Relaxed crystal structures

KCo4Ga6 (Cmmm), relaxed in r2SCAN:
{"group": "Cmmm", "cell": {"a": 5.329, "b": 5.927, "c": 11.923}, "sites": [["K", "2a", 0, 0, 0], ["Co", "4k", 0, 0, 0.376], ["Co", "4l", 0, 0.5, 0.3769], ["Ga", "4f", 0.25, 0.25, 0.5], ["Ga", "8m", 0.25, 0.25, 0.2513]]}

KCo4Ga6 (P4/mmm), no spin, relaxed in r2SCAN:
{"group": "P4/mmm", "cell": {"a": 3.828, "c": 12.383}, "sites": [["K", "1a", 0, 0, 0], ["Co", "2g", 0, 0, 0.3749], ["Co", "2h", 0.5, 0.5, 0.3762], ["Ga", "2e", 0, 0.5, 0.5], ["Ga", "4i", 0, 0.5, 0.2457]]}

FeCoH (P2/m), relaxed in r2SCAN:
{"group": "P2/m", "cell": {"a": 4.116, "b": 2.755, "c": 10.286, "beta": 94.35}, "sites": [["Fe", "2m", 0.1908, 0, 0.2006], ["Co", "2n", 0.691, 0.5, 0.2083], ["Fe", "2m", 0.7305, 0, 0.403], ["Co", "2n", 0.2294, 0.5, 0.4003], ["H", "2m", 0.7994, 0, 0.1199], ["H", "2n", 0.3447, 0.5, 0.1097]]}

CsFe6Co14Ga10 (P-4m2), relaxed in r2SCAN:
{"group": "P-4m2", "cell": {"a": 4.023, "c": 26.331}, "sites": [["Cs", "1a", 0, 0, 0], ["Ga", "2g", 0, 0.5, 0.1246], ["Ga", "2g", 0, 0.5, 0.8777], ["Co", "2e", 0, 0, 0.1769], ["Co", "2f", 0.5, 0.5, 0.1776], ["Fe", "2g", 0, 0.5, 0.2317], ["Ga", "2g", 0, 0.5, 0.7676], ["Co", "2e", 0, 0, 0.2852], ["Co", "2f", 0.5, 0.5, 0.2853], ["Ga", "2g", 0, 0.5, 0.339], ["Fe", "2g", 0, 0.5, 0.6608], ["Co", "2e", 0, 0, 0.3927], ["Co", "2f", 0.5, 0.5, 0.3927], ["Fe", "2g", 0, 0.5, 0.4464], ["Ga", "2g", 0, 0.5, 0.5537], ["Co", "1d", 0, 0, 0.5], ["Co", "1c", 0.5, 0.5, 0.5]]}

RbFe6Co14Ga10 (P-4m2), relaxed in r2SCAN:
{"group": "P-4m2", "cell": {"a": 4.02, "c": 26.082}, "sites": [["Rb", "1a", 0, 0, 0], ["Ga", "2g", 0, 0.5, 0.1205], ["Ga", "2g", 0, 0.5, 0.8818], ["Co", "2e", 0, 0, 0.1737], ["Co", "2f", 0.5, 0.5, 0.1742], ["Fe", "2g", 0, 0.5, 0.2288], ["Ga", "2g", 0, 0.5, 0.7704], ["Co", "2e", 0, 0, 0.2829], ["Co", "2f", 0.5, 0.5, 0.283], ["Ga", "2g", 0, 0.5, 0.3373], ["Fe", "2g", 0, 0.5, 0.6625], ["Co", "2e", 0, 0, 0.3915], ["Co", "2f", 0.5, 0.5, 0.3915], ["Fe", "2g", 0, 0.5, 0.4458], ["Ga", "2g", 0, 0.5, 0.5543], ["Co", "1d", 0, 0, 0.5], ["Co", "1c", 0.5, 0.5, 0.5]]}

RbFe12Co14Ga4 (P4/mmm), relaxed in r2SCAN:
{"group": "P4/mmm", "cell": {"a": 4.019, "c": 26.104}, "sites": [["Rb", "1a", 0, 0, 0], ["Ga", "4i", 0, 0.5, 0.1183], ["Co", "2g", 0, 0, 0.176], ["Co", "2h", 0.5, 0.5, 0.1762], ["Fe", "4i", 0, 0.5, 0.2281], ["Co", "2g", 0, 0, 0.2832], ["Co", "2h", 0.5, 0.5, 0.2832], ["Fe", "4i", 0, 0.5, 0.337], ["Co", "2g", 0, 0, 0.3914], ["Co", "2h", 0.5, 0.5, 0.3914], ["Fe", "4i", 0, 0.5, 0.4457], ["Co", "1b", 0, 0, 0.5], ["Co", "1d", 0.5, 0.5, 0.5]]}

FeCo2C (P-3m1), relaxed in r2SCAN:
{"group": "P-3m1", "cell": {"a": 2.512, "c": 14.499}, "sites": [["C", "2d", "1/3", "2/3", -0.0078], ["Fe", "2d", "1/3", "2/3", 0.1477], ["Co", "2c", 0, 0, 0.2921], ["Co", "2d", "1/3", "2/3", 0.5699]]}

CsFe14Co12Ga4 (P4/mmm), relaxed in r2SCAN:
{"group": "P4/mmm", "cell": {"a": 4.015, "c": 26.689}, "sites": [["Cs", "1a", 0, 0, 0], ["Ga", "4i", 0, 0.5, 0.1212], ["Fe", "2g", 0, 0, 0.1818], ["Fe", "2h", 0.5, 0.5, 0.1824], ["Co", "4i", 0, 0.5, 0.2341], ["Fe", "2g", 0, 0, 0.2877], ["Fe", "2h", 0.5, 0.5, 0.2876], ["Co", "4i", 0, 0.5, 0.3405], ["Fe", "2g", 0, 0, 0.3938], ["Fe", "2h", 0.5, 0.5, 0.3937], ["Co", "4i", 0, 0.5, 0.4468], ["Fe", "1b", 0, 0, 0.5], ["Fe", "1d", 0.5, 0.5, 0.5]]}

RbFe12Co14Ga4 (Cmcm), relaxed in r2SCAN:
{"group": "Cmcm", "cell": {"a": 4.02, "b": 103.733, "c": 4.02}, "sites": [["Fe", "4c", 0, 0.0072, 0.25], ["Fe", "4c", 0, 0.4928, 0.25], ["Co", "4c", 0, 0.9792, 0.25], ["Co", "4c", 0, 0.5208, 0.25], ["Fe", "4c", 0, 0.0345, 0.25], ["Fe", "4c", 0, 0.4656, 0.25], ["Co", "4c", 0, 0.952, 0.25], ["Co", "4c", 0, 0.548, 0.25], ["Fe", "4c", 0, 0.0619, 0.25], ["Fe", "4c", 0, 0.4382, 0.25], ["Co", "4c", 0, 0.925, 0.25], ["Co", "4c", 0, 0.5749, 0.25], ["Ga", "4c", 0, 0.0892, 0.25], ["Fe", "4c", 0, 0.4107, 0.25], ["Co", "4c", 0, 0.8972, 0.25], ["Co", "4c", 0, 0.6028, 0.25], ["Fe", "4c", 0, 0.1163, 0.25], ["Ga", "4c", 0, 0.3835, 0.25], ["Co", "4c", 0, 0.8693, 0.25], ["Co", "4c", 0, 0.6307, 0.25], ["Fe", "4c", 0, 0.1439, 0.25], ["Fe", "4c", 0, 0.3563, 0.25], ["Co", "4c", 0, 0.8425, 0.25], ["Co", "4c", 0, 0.6575, 0.25], ["Fe", "4c", 0, 0.1713, 0.25], ["Fe", "4c", 0, 0.3288, 0.25], ["Co", "4c", 0, 0.8156, 0.25], ["Co", "4c", 0, 0.6843, 0.25], ["Ga", "4c", 0, 0.1989, 0.25], ["Ga", "4c", 0, 0.3011, 0.25], ["Rb", "4c", 0, 0.7721, 0.25]]}

RbFe12Co14Ga4 (P3m1), relaxed in r2SCAN:
{"group": "P3m1", "cell": {"a": 4.022, "c": 29.634}, "sites": [["Rb", "1b", "1/3", "2/3", 0.0019], ["Ga", "1a", 0, 0, 0.0976], ["Co", "1b", "1/3", "2/3", 0.1272], ["Ga", "1c", "2/3", "1/3", 0.1546], ["Co", "1a", 0, 0, 0.1843], ["Fe", "1b", "1/3", "2/3", 0.2087], ["Co", "1c", "2/3", "1/3", 0.2393], ["Fe", "1a", 0, 0, 0.2651], ["Co", "1b", "1/3", "2/3", 0.293], ["Fe", "1c", "2/3", "1/3", 0.3204], ["Co", "1a", 0, 0, 0.3482], ["Fe", "1b", "1/3", "2/3", 0.3755], ["Co", "1c", "2/3", "1/3", 0.4033], ["Fe", "1a", 0, 0, 0.4308], ["Co", "1b", "1/3", "2/3", 0.4584], ["Fe", "1c", "2/3", "1/3", 0.486], ["Co", "1a", 0, 0, 0.5137], ["Fe", "1b", "1/3", "2/3", 0.5412], ["Co", "1c", "2/3", "1/3", 0.5688], ["Fe", "1a", 0, 0, 0.5965], ["Co", "1b", "1/3", "2/3", 0.624], ["Fe", "1c", "2/3", "1/3", 0.6517], ["Co", "1a", 0, 0, 0.6791], ["Fe", "1b", "1/3", "2/3", 0.7068], ["Co", "1c", "2/3", "1/3", 0.7346], ["Fe", "1a", 0, 0, 0.7621], ["Co", "1b", "1/3", "2/3", 0.7881], ["Fe", "1c", "2/3", "1/3", 0.8185], ["Co", "1a", 0, 0, 0.843], ["Ga", "1b", "1/3", "2/3", 0.8715], ["Ga", "1c", "2/3", "1/3", 0.91]]}
